Relaxed structures: Pm-3n V3Sb(110) on P4/mmm TiAl(101)

2 cells of V3Sb(110) on 5 of TiAl(101), with [001] along [10-1]; the film is strained by +1.3% and +0.8% in the plane and −0.6% along its normal. The learned potential PET-MAD placed the film on the substrate, for up to three pairs of terminations. DFT then relaxed up to 6 Å on each side of the interface, with the rest of the substrate held and the rest of the film rigid, and the same atoms of each slab alone.

The interface (25 Al, 16 Sb, 25 Ti and 48 V atoms), relaxed in r2SCAN+rVV10:
114
Lattice="0 4.9365 0 -14.031 0 0 0 0 38.4" pbc="T T F"
Al -12.63 1.052 7.304
Al -9.823 1.052 7.304
Al -7.017 1.052 7.304
Al -4.211 1.052 7.304
Al -1.405 1.052 7.304
Ti -11.226 3.506 7.426
Ti -8.42 3.506 7.426
Ti -5.614 3.506 7.426
Ti -2.808 3.506 7.426
Ti -0.002 3.506 7.426
Ti -11.226 0.156 9.706
Ti -8.42 0.156 9.706
Ti -5.614 0.156 9.706
Ti -2.807 0.156 9.706
Ti -0.001 0.156 9.706
Al -12.627 2.625 9.682
Al -9.821 2.625 9.682
Al -7.015 2.625 9.682
Al -4.208 2.625 9.682
Al -1.402 2.625 9.682
Ti -11.225 1.746 11.995
Ti -8.419 1.746 11.995
Ti -5.612 1.746 11.995
Ti -2.806 1.746 11.995
Ti 0 1.746 11.995
Al -12.628 4.214 11.995
Al -9.822 4.214 11.995
Al -7.016 4.214 11.995
Al -4.209 4.214 11.995
Al -1.403 4.214 11.995
Ti -13.988 3.324 14.232
Ti -11.248 3.36 14.207
Al -9.817 0.832 14.284
Al -1.385 0.831 14.269
Al -12.611 0.862 14.328
Al -7.057 0.893 14.303
Al -4.185 0.853 14.291
Ti -8.432 3.35 14.347
Ti -5.598 3.298 14.356
Ti -2.799 3.277 14.441
Al -9.964 2.375 16.323
Al -1.124 2.415 16.393
Ti -5.667 0.239 16.558
Al -12.61 2.397 16.634
Ti -14.01 4.853 16.646
Ti -2.679 0.181 16.698
Al -7.061 2.713 16.684
Ti -11.185 4.669 16.703
Ti -8.423 0.35 16.977
Al -4.436 2.736 17.166
V -11.011 1.3 18.443
V -8.938 3.166 18.433
V -4.159 0.321 18.452
V -2.187 2.88 18.49
V -13.698 1.497 19.001
V -6.517 1.582 19.065
V -13.423 3.985 19.1
V -6.505 4.126 19.053
V -2.118 0.36 19.845
V -9.145 0.495 19.886
V -3.879 2.846 19.944
V -10.79 3.013 20.006
Sb -11.79 0.483 20.879
Sb -1.222 2.845 20.924
Sb -8.19 2.911 20.921
Sb -4.754 0.384 20.97
V -0.372 0.381 21.683
V -7.381 0.45 21.705
V -12.632 2.941 21.703
V -5.599 2.854 21.733
V -2.983 1.627 22.619
V -9.98 1.662 22.586
V -10.019 4.14 22.587
V -2.977 4.087 22.619
V -12.661 0.398 23.438
V -5.646 0.394 23.47
V -7.332 2.869 23.457
V -0.317 2.864 23.453
Sb -8.243 0.398 24.305
Sb -1.227 0.398 24.305
Sb -11.749 2.866 24.305
Sb -4.734 2.866 24.305
V -10.865 0.399 25.156
V -3.849 0.399 25.156
V -9.126 2.866 25.155
V -2.111 2.866 25.155
V -13.505 1.634 26.026
V -6.489 1.634 26.026
V -13.505 4.101 26.026
V -6.489 4.101 26.026
V -9.14 0.399 26.902
V -2.125 0.399 26.902
V -10.855 2.867 26.905
V -3.84 2.867 26.905
Sb -11.754 0.399 27.718
Sb -4.738 0.399 27.718
Sb -8.242 2.867 27.717
Sb -1.227 2.867 27.717
V -7.309 0.4 28.618
V -0.294 0.4 28.618
V -12.688 2.869 28.615
V -5.673 2.869 28.615
V -9.998 1.633 29.398
V -2.982 1.633 29.398
V -10 4.101 29.398
V -2.984 4.101 29.398
V -12.608 0.398 30.283
V -5.593 0.398 30.283
V -7.39 2.868 30.283
V -0.375 2.868 30.283
Sb -8.256 0.399 31.175
Sb -1.24 0.399 31.175
Sb -11.744 2.865 31.172
Sb -4.728 2.865 31.172

The strained slab of Pm-3n V3Sb(110) alone (16 Sb and 48 V atoms), relaxed in r2SCAN+rVV10:
64
Lattice="0 4.9365 0 -14.031 0 0 0 0 25.92" pbc="T T F"
V -10.934 0.287 6.554
V -3.92 0.362 6.555
V -8.961 2.785 6.553
V -1.946 2.815 6.554
V -13.466 1.572 7.431
V -6.441 1.576 7.431
V -13.457 4.028 7.431
V -6.447 4.04 7.431
V -9.127 0.337 7.899
V -2.112 0.336 7.897
V -10.777 2.809 7.897
V -3.761 2.802 7.895
Sb -11.657 0.341 9.081
Sb -4.641 0.333 9.084
Sb -8.25 2.806 9.083
Sb -1.235 2.804 9.085
V -7.28 0.337 9.855
V -0.266 0.336 9.855
V -12.627 2.807 9.855
V -5.61 2.803 9.855
V -9.953 1.571 10.771
V -2.938 1.57 10.772
V -9.953 4.039 10.77
V -2.937 4.039 10.772
V -12.626 0.337 11.604
V -5.611 0.337 11.605
V -7.277 2.805 11.604
V -0.262 2.805 11.605
Sb -8.199 0.337 12.449
Sb -1.183 0.337 12.449
Sb -11.706 2.805 12.45
Sb -4.69 2.805 12.45
V -10.821 0.337 13.301
V -3.805 0.337 13.301
V -9.082 2.805 13.299
V -2.067 2.805 13.299
V -13.461 1.572 14.17
V -6.445 1.572 14.17
V -13.461 4.04 14.17
V -6.446 4.04 14.17
V -9.097 0.337 15.046
V -2.081 0.337 15.046
V -10.811 2.806 15.05
V -3.796 2.806 15.05
Sb -11.71 0.338 15.863
Sb -4.694 0.338 15.863
Sb -8.198 2.805 15.862
Sb -1.183 2.805 15.862
V -7.266 0.338 16.763
V -0.25 0.338 16.763
V -12.645 2.807 16.759
V -5.629 2.807 16.759
V -9.954 1.571 17.542
V -2.939 1.571 17.542
V -9.956 4.039 17.543
V -2.94 4.039 17.543
V -12.565 0.336 18.428
V -5.549 0.336 18.428
V -7.347 2.807 18.428
V -0.331 2.807 18.428
Sb -8.212 0.338 19.319
Sb -1.197 0.338 19.319
Sb -11.7 2.804 19.317
Sb -4.684 2.804 19.317

The interface (25 Al, 16 Sb, 25 Ti and 48 V atoms), relaxed in r2SCAN+rVV10:
114
Lattice="0 4.9365 0 -14.031 0 0 0 0 38.4" pbc="T T F"
Al -12.63 1.052 7.01
Al -9.823 1.052 7.01
Al -7.017 1.052 7.01
Al -4.211 1.052 7.01
Al -1.405 1.052 7.01
Ti -11.226 3.506 7.132
Ti -8.42 3.506 7.132
Ti -5.614 3.506 7.132
Ti -2.808 3.506 7.132
Ti -0.002 3.506 7.132
Ti -11.226 0.156 9.412
Ti -8.42 0.156 9.412
Ti -5.614 0.156 9.412
Ti -2.807 0.156 9.412
Ti -0.001 0.156 9.412
Al -12.627 2.625 9.388
Al -9.821 2.625 9.388
Al -7.015 2.625 9.388
Al -4.208 2.625 9.388
Al -1.402 2.625 9.388
Ti -11.225 1.746 11.701
Ti -8.419 1.746 11.701
Ti -5.612 1.746 11.701
Ti -2.806 1.746 11.701
Ti 0 1.746 11.701
Al -12.628 4.214 11.701
Al -9.822 4.214 11.701
Al -7.016 4.214 11.701
Al -4.209 4.214 11.701
Al -1.403 4.214 11.701
Al -12.703 0.849 13.931
Al -9.785 0.8 13.915
Ti -11.241 3.246 13.881
Ti -5.668 3.376 13.936
Al -4.184 0.821 14.049
Al -1.414 0.875 13.952
Ti -8.409 3.333 14.001
Al -6.987 0.883 14.13
Ti -0.053 3.355 14.101
Ti -2.828 3.331 14.288
Ti -11.317 4.876 16.002
Al -9.823 2.256 16.063
Al -4.708 2.253 16.123
Al -12.394 2.463 16.132
Al -7.227 2.396 16.428
Ti -2.337 0.975 16.504
Ti -8.463 4.868 16.45
Ti -5.661 4.821 16.562
Al -0.752 3.368 16.828
Ti -13.729 0.855 17.625
Sb -3.258 3.567 17.763
Sb -10.212 3.756 18.179
V -11.186 1.26 18.373
V -4.037 1.06 18.524
V -5.887 3.064 18.551
V -12.871 3.423 18.601
V -8.277 2.149 19.237
V -1.401 2.13 19.316
V -1.373 4.707 19.32
V -8.082 4.756 19.346
V -5.801 0.881 20.113
V -12.827 0.977 20.193
V -4.085 3.388 20.293
V -11.2 3.381 20.479
Sb -10.13 0.938 21.03
Sb -3.184 0.922 21.097
Sb -6.659 3.347 21.146
Sb -13.779 3.431 21.137
V -7.554 0.901 21.932
V -0.577 0.959 21.934
V -9.279 3.413 21.975
V -2.322 3.392 21.955
V -11.936 2.173 22.802
V -4.906 2.163 22.832
V -4.922 4.629 22.832
V -11.931 4.659 22.819
V -9.306 0.939 23.686
V -2.291 0.939 23.686
V -7.569 3.409 23.686
V -0.553 3.409 23.686
Sb -13.7 0.94 24.536
Sb -6.684 0.94 24.536
Sb -10.193 3.409 24.536
Sb -3.177 3.409 24.536
V -11.076 0.94 25.386
V -4.061 0.94 25.386
V -12.815 3.409 25.387
V -5.799 3.409 25.387
V -8.444 2.169 26.219
V -1.429 2.169 26.219
V -8.444 4.649 26.219
V -1.428 4.649 26.219
V -12.788 0.94 27.124
V -5.773 0.94 27.124
V -11.088 3.408 27.154
V -4.072 3.408 27.154
Sb -10.167 0.939 27.926
Sb -3.151 0.939 27.926
Sb -13.738 3.409 27.911
Sb -6.723 3.409 27.911
V -7.625 0.943 28.89
V -0.61 0.943 28.89
V -9.279 3.408 29.006
V -2.264 3.408 29.006
V -11.96 2.172 29.568
V -4.944 2.172 29.568
V -11.959 4.646 29.571
V -4.943 4.646 29.571
V -9.275 0.944 30.426
V -2.259 0.944 30.426
V -7.417 3.409 30.475
V -0.402 3.409 30.475
Sb -13.645 0.941 31.459
Sb -6.63 0.941 31.459

The strained slab of Pm-3n V3Sb(110) alone (16 Sb and 48 V atoms), relaxed in r2SCAN+rVV10:
64
Lattice="0 4.9365 0 -14.031 0 0 0 0 26.88" pbc="T T F"
Sb -3.083 3.266 6.501
Sb -10.098 3.51 6.502
V -3.778 0.786 7.487
V -10.794 1.054 7.487
V -5.793 2.985 7.514
V -12.807 3.791 7.514
V -1.444 2.075 8.402
V -8.462 2.174 8.388
V -1.446 4.603 8.389
V -8.46 4.702 8.404
V -12.762 0.86 8.978
V -5.746 0.982 8.978
V -11.142 3.418 9.059
V -4.126 3.359 9.059
Sb -13.685 3.347 10.029
Sb -6.669 3.431 10.028
Sb -10.242 0.942 10.072
Sb -3.226 0.9 10.072
V -7.607 0.943 10.832
V -0.592 0.898 10.832
V -9.285 3.416 10.853
V -2.27 3.362 10.853
V -4.946 2.159 11.736
V -11.961 4.619 11.736
V -11.967 2.161 11.753
V -4.951 4.617 11.753
V -9.32 0.919 12.591
V -2.305 0.919 12.591
V -7.583 3.389 12.591
V -0.567 3.389 12.591
Sb -13.713 0.921 13.441
Sb -6.698 0.921 13.441
Sb -10.206 3.389 13.44
Sb -3.191 3.389 13.44
V -11.09 0.921 14.291
V -4.075 0.921 14.291
V -12.829 3.39 14.292
V -5.813 3.39 14.292
V -8.458 2.149 15.124
V -1.443 2.149 15.124
V -8.457 4.63 15.124
V -1.442 4.63 15.124
V -12.802 0.921 16.029
V -5.787 0.921 16.029
V -11.101 3.388 16.059
V -4.086 3.388 16.059
Sb -10.181 0.92 16.831
Sb -3.165 0.92 16.831
Sb -13.752 3.39 16.816
Sb -6.736 3.39 16.816
V -7.639 0.923 17.795
V -0.623 0.923 17.795
V -9.293 3.389 17.91
V -2.278 3.389 17.91
V -11.974 2.153 18.473
V -4.958 2.153 18.473
V -11.972 4.627 18.475
V -4.957 4.627 18.475
V -9.289 0.925 19.331
V -2.273 0.925 19.331
V -7.431 3.39 19.38
V -0.415 3.39 19.38
Sb -13.659 0.921 20.364
Sb -6.643 0.921 20.364
